Relaxed surfaces of AlFe5S8 (F-43m)

Miller indices refer to the conventional cell with roughly a = 9.9 Å. A slab's termination, or an adsorbate's site, needn't be the most stable one. Unless it was free, the lattice is the bulk crystal's, which may come from another functional.

A (100) slab (3 Al, 15 Fe and 24 S atoms, net moment 37.1 μB), relaxed in r2SCAN with the first 14 atoms held:
42
Lattice="7.0648 0 0 0 7.0648 0 0 0 27.9327" pbc="T T F"
Fe 0 3.532 12.066
Fe 1.736 0 13.336
Fe 5.329 0 13.336
S 3.532 1.689 13.26
S 3.532 5.376 13.26
S 0 1.712 13.353
S 0 5.353 13.353
Al 3.532 3.532 14.563
S 1.712 0 15.774
S 5.353 0 15.774
Fe 0 1.736 15.791
Fe 0 5.329 15.791
S 1.689 3.532 15.867
S 5.376 3.532 15.867
S 0 1.849 7.979
S 0 5.215 7.979
S 3.532 2.016 8.215
S 3.532 5.049 8.215
Fe 1.591 3.532 8.465
Fe 5.474 3.532 8.465
Fe 3.532 0 9.089
Al 0 0 9.287
S 1.853 0 10.683
S 5.212 0 10.683
S 1.734 3.532 10.776
S 5.331 3.532 10.776
Fe 3.532 2.079 10.855
Fe 3.532 4.985 10.855
Fe 3.532 0 16.99
S 3.532 1.825 18.202
S 3.532 5.24 18.202
S 0 1.819 18.307
S 0 5.246 18.307
Fe 1.749 3.532 18.397
Fe 5.316 3.532 18.397
Al 0 0 19.717
Fe 3.532 1.77 20.489
Fe 3.532 5.294 20.489
S 2 3.532 20.788
S 5.065 3.532 20.788
S 1.933 0 20.95
S 5.132 0 20.95

A (100) slab (6 Al, 30 Fe and 48 S atoms, net moment 73.3 μB), relaxed in r2SCAN with the first 30 atoms held:
84
Lattice="7.0648 0 0 0 14.1295 0 0 0 29.1266" pbc="T T F"
Fe 3.532 0 12.066
Fe 3.532 7.065 12.066
Fe 0 1.736 13.336
S 1.689 3.532 13.26
S 5.376 3.532 13.26
Fe 0 5.329 13.336
Fe 0 8.8 13.336
S 1.689 10.597 13.26
S 5.376 10.597 13.26
Fe 0 12.394 13.336
S 1.712 0 13.353
S 5.353 0 13.353
S 1.712 7.065 13.353
S 5.353 7.065 13.353
Al 3.532 3.532 14.563
Al 3.532 10.597 14.563
Fe 1.736 0 15.791
Fe 5.329 0 15.791
S 0 1.712 15.774
S 0 5.353 15.774
Fe 1.736 7.065 15.791
Fe 5.329 7.065 15.791
S 0 8.777 15.774
S 0 12.418 15.774
S 3.532 1.689 15.867
S 3.532 5.376 15.867
S 3.532 8.753 15.867
S 3.532 12.441 15.867
Fe 0 3.532 17.061
Fe 0 10.597 17.061
S 1.892 7.129 8.085
S 5.173 7.129 8.085
S 1.91 13.991 8.08
S 5.154 13.991 8.08
S 1.995 3.514 8.227
S 5.07 3.514 8.227
S 2.127 10.535 8.297
S 4.938 10.535 8.297
Fe 3.532 1.611 8.471
Fe 3.532 5.446 8.464
Fe 3.532 8.737 8.531
Fe 3.532 12.31 8.642
Fe 0 3.516 9.154
Al 0 14.028 9.334
Al 0 7.153 9.363
S 0 1.821 10.683
S 0 5.213 10.688
Fe 1.794 10.603 10.692
Fe 5.271 10.603 10.692
S 3.532 1.718 10.789
Fe 2.143 3.531 10.825
Fe 4.922 3.531 10.825
S 3.532 5.346 10.783
S 0 8.902 10.81
S 0 12.274 10.776
S 3.532 8.873 10.853
S 3.532 12.298 10.917
Fe 3.532 2.053 18.326
S 1.808 3.587 18.263
S 5.257 3.587 18.263
S 1.782 7.064 18.323
S 5.283 7.064 18.323
S 1.807 10.537 18.261
S 5.257 10.537 18.261
Fe 3.532 12.071 18.322
Fe 3.532 5.431 18.433
Fe 3.532 8.692 18.424
S 1.847 14.125 18.407
S 5.218 14.125 18.407
Al 0 7.065 19.783
Al 0 14.125 19.817
Fe 3.532 14.125 19.997
Fe 1.725 3.557 20.561
Fe 5.339 3.557 20.561
Fe 1.73 10.566 20.56
Fe 5.334 10.566 20.56
S 3.532 5.073 20.809
S 3.532 9.045 20.801
S 3.532 1.96 20.907
S 3.532 12.162 20.909
S 0 1.909 21.032
S 0 5.171 21.041
S 0 8.953 21.044
S 0 12.21 21.029
